Relaxed crystal structures

ZrTiN2 (Fd-3m), relaxed in r2SCAN:
{"group": "Fd-3m", "origin": 2, "cell": {"a": 8.837}, "sites": [["Ti", "16c", 0, 0, 0], ["Zr", "16d", 0.5, 0.5, 0.5], ["N", "32e", 0.2445, 0.2445, 0.2445]]}

ScZrTi2N4 (R-3m), relaxed in r2SCAN:
{"group": "R-3m", "cell": {"a": 3.098, "c": 30.454}, "sites": [["Zr", "3a", 0, 0, 0], ["Sc", "3b", 0, 0, 0.5], ["Ti", "6c", 0, 0, 0.2494], ["N", "6c", 0, 0, 0.1233], ["N", "6c", 0, 0, 0.3786]]}

ZrTi4N5 (R-3m), relaxed in r2SCAN:
{"group": "R-3m", "cell": {"a": 3.043, "c": 37.37}, "sites": [["Zr", "3a", 0, 0, 0], ["Ti", "6c", 0, 0, 0.1991], ["Ti", "6c", 0, 0, 0.4028], ["N", "6c", 0, 0, 0.102], ["N", "6c", 0, 0, 0.2956], ["N", "3b", 0, 0, 0.5]]}

ZrTi3Ru4 (Im-3m), relaxed in r2SCAN:
{"group": "Im-3m", "cell": {"a": 6.239}, "sites": [["Zr", "2a", 0, 0, 0], ["Ti", "6b", 0, 0.5, 0.5], ["Ru", "8c", 0.25, 0.25, 0.25]]}

Sc2ZrTi2N5 (R-3m), relaxed in r2SCAN:
{"group": "R-3m", "cell": {"a": 3.118, "c": 38.121}, "sites": [["Zr", "3a", 0, 0, 0], ["Ti", "6c", 0, 0, 0.1971], ["Sc", "6c", 0, 0, 0.4035], ["N", "6c", 0, 0, 0.1043], ["N", "6c", 0, 0, 0.298], ["N", "3b", 0, 0, 0.5]]}

Sc2ZrTi2N5 (R-3m), relaxed in PBEsol:
{"group": "R-3m", "cell": {"a": 3.096, "c": 37.851}, "sites": [["Zr", "3a", 0, 0, 0], ["Ti", "6c", 0, 0, 0.1972], ["Sc", "6c", 0, 0, 0.4034], ["N", "6c", 0, 0, 0.1044], ["N", "6c", 0, 0, 0.2979], ["N", "3b", 0, 0, 0.5]]}

Sc6Zr3Ti7N16 (R-3m), no spin, relaxed in r2SCAN:
{"group": "R-3m", "cell": {"a": 6.212, "c": 30.418}, "sites": [["Zr", "9e", 0.5, 0, 0], ["Sc", "3a", 0, 0, 0], ["Ti", "18h", 0.4994, 0.5006, 0.2491], ["Sc", "6c", 0, 0, 0.2481], ["Sc", "9d", 0.5, 0, 0.5], ["Ti", "3b", 0, 0, 0.5], ["N", "6c", 0, 0, 0.1235], ["N", "6c", 0, 0, 0.3786], ["N", "18h", 0.4937, 0.5063, 0.1248], ["N", "18h", 0.5032, 0.4968, 0.3773]]}

Sc2ZrTi2N5 (Immm), no spin, relaxed in r2SCAN:
{"group": "Immm", "cell": {"a": 3.114, "b": 4.41, "c": 15.582}, "sites": [["Zr", "2a", 0, 0, 0], ["Ti", "4i", 0, 0, 0.2018], ["Sc", "4i", 0, 0, 0.3949], ["N", "2d", 0.5, 0, 0.5], ["N", "4j", 0.5, 0, 0.7043], ["N", "4j", 0.5, 0, 0.8947]]}

Sc8Zr4Ti8N19 (R-3m), relaxed in r2SCAN:
{"group": "R-3m", "cell": {"a": 6.241, "c": 38.106}, "sites": [["Zr", "3a", 0, 0, 0], ["Zr", "9e", 0.5, 0, 0], ["Ti", "6c", 0, 0, 0.1973], ["Ti", "18h", 0.5071, 0.4929, 0.1984], ["Sc", "6c", 0, 0, 0.4041], ["Sc", "18h", 0.4992, 0.5008, 0.4032], ["N", "6c", 0, 0, 0.1046], ["N", "18h", 0.4989, 0.5011, 0.1045], ["N", "6c", 0, 0, 0.2983], ["N", "18h", 0.4999, 0.5001, 0.2982], ["N", "9d", 0.5, 0, 0.5]]}

ScZr2Ti2N4 (C2/m), relaxed in r2SCAN:
{"group": "C2/m", "cell": {"a": 10.605, "b": 3.166, "c": 7.775, "beta": 123.5}, "sites": [["Sc", "2c", 0, 0, 0.5], ["Zr", "4i", 0.1861, 0, 0.2806], ["Ti", "4i", 0.386, 0, 0.1165], ["N", "4i", 0.7935, 0, 0.1902], ["N", "4i", 0.5953, 0, 0.3969]]}

Sc2ZrTi2N5 (R3m), no spin, relaxed in r2SCAN:
{"group": "R3m", "cell": {"a": 3.113, "c": 38.194}, "sites": [["Zr", "3a", 0, 0, 0], ["Sc", "3a", 0, 0, 0.2013], ["Sc", "3a", 0, 0, 0.4039], ["Ti", "3a", 0, 0, 0.6009], ["Ti", "3a", 0, 0, 0.8025], ["N", "3a", 0, 0, 0.1046], ["N", "3a", 0, 0, 0.2979], ["N", "3a", 0, 0, 0.5004], ["N", "3a", 0, 0, 0.7022], ["N", "3a", 0, 0, 0.9026]]}

MgScZrTi2N5 (R3m), relaxed in r2SCAN:
{"group": "R3m", "cell": {"a": 3.103, "c": 37.923}, "sites": [["Zr", "3a", 0, 0, 0], ["Ti", "3a", 0, 0, 0.2006], ["Sc", "3a", 0, 0, 0.4048], ["Mg", "3a", 0, 0, 0.5981], ["Ti", "3a", 0, 0, 0.8039], ["N", "3a", 0, 0, 0.1056], ["N", "3a", 0, 0, 0.3006], ["N", "3a", 0, 0, 0.5021], ["N", "3a", 0, 0, 0.7024], ["N", "3a", 0, 0, 0.8969]]}

Zr2Ti2N3 (C2/m), relaxed in r2SCAN:
{"group": "C2/m", "cell": {"a": 10.708, "b": 3.157, "c": 5.31, "beta": 106.19}, "sites": [["Zr", "4i", 0.1157, 0, 0.3448], ["Ti", "4i", 0.3563, 0, 0.1482], ["N", "4i", 0.7485, 0, 0.2461], ["N", "2d", 0.5, 0, 0.5]]}

Zr2Ti2N3 (R-3m), relaxed in r2SCAN:
{"group": "R-3m", "cell": {"a": 3.14, "c": 30.268}, "sites": [["Zr", "6c", 0, 0, 0.2877], ["Ti", "6c", 0, 0, 0.1268], ["N", "3a", 0, 0, 0], ["N", "6c", 0, 0, 0.4238]]}

Zr2Ti2N3 (Cmmm), relaxed in r2SCAN:
{"group": "Cmmm", "cell": {"a": 6.676, "b": 8.188, "c": 3.149}, "sites": [["Zr", "4i", 0, 0.226, 0], ["Ti", "4h", 0.289, 0, 0.5], ["N", "2b", 0.5, 0, 0], ["N", "4f", 0.25, 0.25, 0.5]]}
